Relaxed structures: C2/m ZnV2O6(10-1) on P4/nbm BaAl2Te4(100)

2 cells of ZnV2O6(10-1) on 1 of BaAl2Te4(100), with [010] along [001]; the film is strained by −3.9% and −4.8% in the plane and +4.6% along its normal. The learned potential PET-MAD placed the film on the substrate, for up to three pairs of terminations. DFT then relaxed up to 6 Å on each side of the interface, with the rest of the substrate held and the rest of the film rigid, and the same atoms of each slab alone.

The interface (10 Al, 5 Ba, 72 O, 20 Te, 24 V and 12 Zn atoms), relaxed in r2SCAN+rVV10:
143
Lattice="6.7176 0 0 0 8.5429 0 0 0 53.76" pbc="T T F"
Te 1.679 2.79 6.868
Te 5.042 5.761 6.867
Al 6.717 4.273 8.228
Al 3.36 4.275 8.255
Ba 6.716 0 8.477
Te 5.037 2.844 9.711
Te 1.68 5.702 9.712
Te 1.693 1.444 11.179
Te 5.026 7.101 11.177
Al 0 0 12.602
Al 3.359 0 12.602
Ba 0 4.271 12.602
Te 5.028 1.436 14.037
Te 1.69 7.107 14.037
Te 1.69 2.836 15.437
Te 5.028 5.707 15.437
Ba 0 0 16.873
Al 0 4.271 16.873
Al 3.359 4.271 16.873
Te 5.028 2.836 18.309
Te 1.69 5.707 18.309
Te 1.69 1.436 19.709
Te 5.028 7.107 19.709
Al 0 0 21.145
Al 3.359 0 21.145
Ba 0 4.271 21.145
Te 1.684 7.102 22.527
Te 5.021 1.385 22.651
Te 5.029 5.774 23.8
Te 1.58 2.685 24.152
Al 3.233 4.427 25.141
Al 0.014 4.432 25.3
Te 1.696 6.156 26.34
Ba 4.843 8.412 26.313
Te 4.915 3.383 26.915
O 3.212 0.279 28.473
O 6.42 0.276 28.499
O 4.826 6.821 28.566
O 1.43 7.032 29.107
O 0.033 2.778 29.301
O 2.925 2.784 29.291
V 3.182 6.893 29.41
V 6.445 6.894 29.47
Zn 4.811 4.058 29.594
Zn 1.463 4.114 29.778
O 3.137 5.229 29.809
O 6.482 5.221 29.841
V 3.117 1.233 29.86
V 6.539 1.235 29.879
O 1.474 0.926 30.519
O 4.824 1.298 30.453
O 3.355 7.687 30.857
O 6.284 7.697 30.912
O 4.821 3.71 31.639
O 1.47 3.659 31.718
O 6.517 1.744 32.026
O 3.135 1.75 32.029
O 1.474 6.163 32.509
V 4.824 1.645 32.643
O 4.818 6.16 32.586
V 1.469 1.624 32.674
Zn 3.15 7.38 32.875
Zn 6.504 7.381 32.896
V 1.469 4.598 33.104
V 4.825 4.571 33.077
O 1.474 0.036 33.207
O 4.819 0.071 33.191
O 3.147 4.444 33.708
O 6.505 4.45 33.703
O 1.467 2.528 34.078
O 4.826 2.528 34.078
O 3.147 7.032 34.87
O 6.506 7.032 34.87
O 1.467 5.104 35.24
O 4.826 5.104 35.24
O 3.148 0.91 35.756
O 6.507 0.91 35.756
V 3.146 4.934 35.855
V 6.505 4.934 35.855
Zn 1.468 2.14 36.081
Zn 4.827 2.14 36.081
V 3.147 7.889 36.309
V 6.506 7.889 36.309
O 3.147 3.368 36.402
O 6.505 3.368 36.402
O 1.468 7.721 36.923
O 4.827 7.721 36.923
O 3.146 5.791 37.293
O 6.505 5.791 37.293
O 1.468 1.751 38.086
O 4.827 1.751 38.086
O 3.147 8.367 38.456
O 6.505 8.367 38.456
O 1.468 4.172 38.971
O 4.827 4.172 38.971
V 1.467 8.196 39.071
V 4.825 8.196 39.071
Zn 3.148 5.402 39.297
Zn 6.507 5.402 39.297
V 1.468 2.609 39.525
V 4.827 2.609 39.525
O 1.467 6.63 39.617
O 4.826 6.63 39.617
O 3.147 2.44 40.138
O 6.506 2.44 40.138
O 1.467 0.51 40.509
O 4.826 0.51 40.509
O 3.147 5.014 41.301
O 6.506 5.014 41.301
O 1.468 3.107 41.659
O 4.827 3.107 41.659
O 3.149 7.488 42.218
O 6.508 7.488 42.218
V 3.147 2.955 42.263
V 6.505 2.955 42.263
Zn 1.469 0.141 42.531
Zn 4.827 0.141 42.531
V 3.147 5.895 42.733
V 6.505 5.895 42.733
O 3.147 1.389 42.818
O 6.506 1.389 42.818
O 1.467 5.761 43.335
O 4.826 5.761 43.335
O 3.149 3.863 43.673
O 6.508 3.863 43.673
O 1.467 8.421 44.558
O 4.826 8.421 44.558
O 3.147 6.41 44.909
O 6.506 6.41 44.909
O 1.478 2.322 45.627
O 4.836 2.322 45.627
Zn 3.152 3.517 45.617
Zn 6.511 3.517 45.617
V 1.467 6.304 45.568
V 4.826 6.304 45.568
V 1.469 0.65 46.033
V 4.828 0.65 46.033
O 1.465 4.71 46.149
O 4.824 4.71 46.149
O 3.152 0.685 46.699
O 6.51 0.685 46.699
O 1.473 7.262 46.894
O 4.831 7.262 46.894

The strained slab of C2/m ZnV2O6(10-1) alone (72 O, 24 V and 12 Zn atoms), relaxed in r2SCAN+rVV10:
108
Lattice="6.7176 0 0 0 8.5429 0 0 0 32" pbc="T T F"
O 3.151 0.268 6.806
O 6.51 0.268 6.806
O 1.47 6.843 6.991
O 4.829 6.843 6.991
O 3.158 2.825 7.541
O 6.517 2.825 7.541
V 3.151 6.881 7.657
V 6.51 6.881 7.657
V 3.154 1.231 8.129
V 6.513 1.231 8.129
Zn 1.468 4.029 8.066
Zn 4.827 4.029 8.066
O 3.143 5.204 8.072
O 6.502 5.204 8.072
O 1.475 1.117 8.782
O 4.834 1.117 8.782
O 3.154 7.641 9.135
O 6.513 7.641 9.135
O 1.476 3.654 10.013
O 4.835 3.654 10.013
O 3.155 1.736 10.347
O 6.514 1.737 10.347
O 1.476 6.135 10.854
O 4.835 6.135 10.854
V 1.476 1.618 10.96
V 4.835 1.618 10.96
Zn 3.155 7.369 11.165
Zn 6.514 7.369 11.165
V 1.477 4.568 11.42
V 4.835 4.568 11.42
O 1.476 0.024 11.479
O 4.835 0.024 11.479
O 3.156 4.43 12.028
O 6.515 4.43 12.028
O 1.477 2.506 12.386
O 4.835 2.506 12.386
O 3.157 7.01 13.179
O 6.516 7.01 13.179
O 1.477 5.082 13.549
O 4.836 5.082 13.549
O 3.158 0.887 14.064
O 6.516 0.887 14.064
V 3.156 4.912 14.164
V 6.514 4.912 14.164
Zn 1.478 2.118 14.39
Zn 4.837 2.118 14.39
V 3.157 7.867 14.618
V 6.516 7.867 14.618
O 3.156 3.345 14.71
O 6.515 3.345 14.71
O 1.478 7.698 15.231
O 4.837 7.698 15.231
O 3.156 5.768 15.602
O 6.515 5.768 15.602
O 1.478 1.729 16.395
O 4.836 1.729 16.395
O 3.156 8.344 16.764
O 6.515 8.344 16.764
O 1.478 4.15 17.28
O 4.837 4.15 17.28
V 1.476 8.174 17.379
V 4.835 8.174 17.379
Zn 3.158 5.38 17.606
Zn 6.516 5.38 17.606
V 1.478 2.586 17.833
V 4.837 2.586 17.833
O 1.477 6.608 17.926
O 4.836 6.608 17.926
O 3.157 2.418 18.447
O 6.516 2.418 18.447
O 1.477 0.487 18.817
O 4.835 0.487 18.817
O 3.157 4.991 19.61
O 6.516 4.991 19.61
O 1.477 3.084 19.967
O 4.836 3.084 19.967
O 3.159 7.465 20.527
O 6.518 7.465 20.527
V 3.156 2.932 20.572
V 6.515 2.932 20.572
Zn 1.478 0.119 20.839
Zn 4.837 0.119 20.839
V 3.156 5.872 21.041
V 6.515 5.872 21.041
O 3.157 1.366 21.127
O 6.516 1.366 21.127
O 1.477 5.739 21.644
O 4.836 5.739 21.644
O 3.159 3.841 21.982
O 6.518 3.841 21.982
O 1.477 8.398 22.867
O 4.836 8.398 22.867
O 3.157 6.388 23.218
O 6.515 6.388 23.218
O 1.487 2.3 23.936
O 4.846 2.3 23.936
Zn 3.162 3.494 23.925
Zn 6.521 3.494 23.925
V 1.477 6.282 23.877
V 4.836 6.282 23.877
V 1.479 0.627 24.341
V 4.838 0.627 24.341
O 1.474 4.687 24.457
O 4.833 4.687 24.457
O 3.161 0.663 25.007
O 6.52 0.663 25.007
O 1.482 7.24 25.203
O 4.841 7.24 25.203
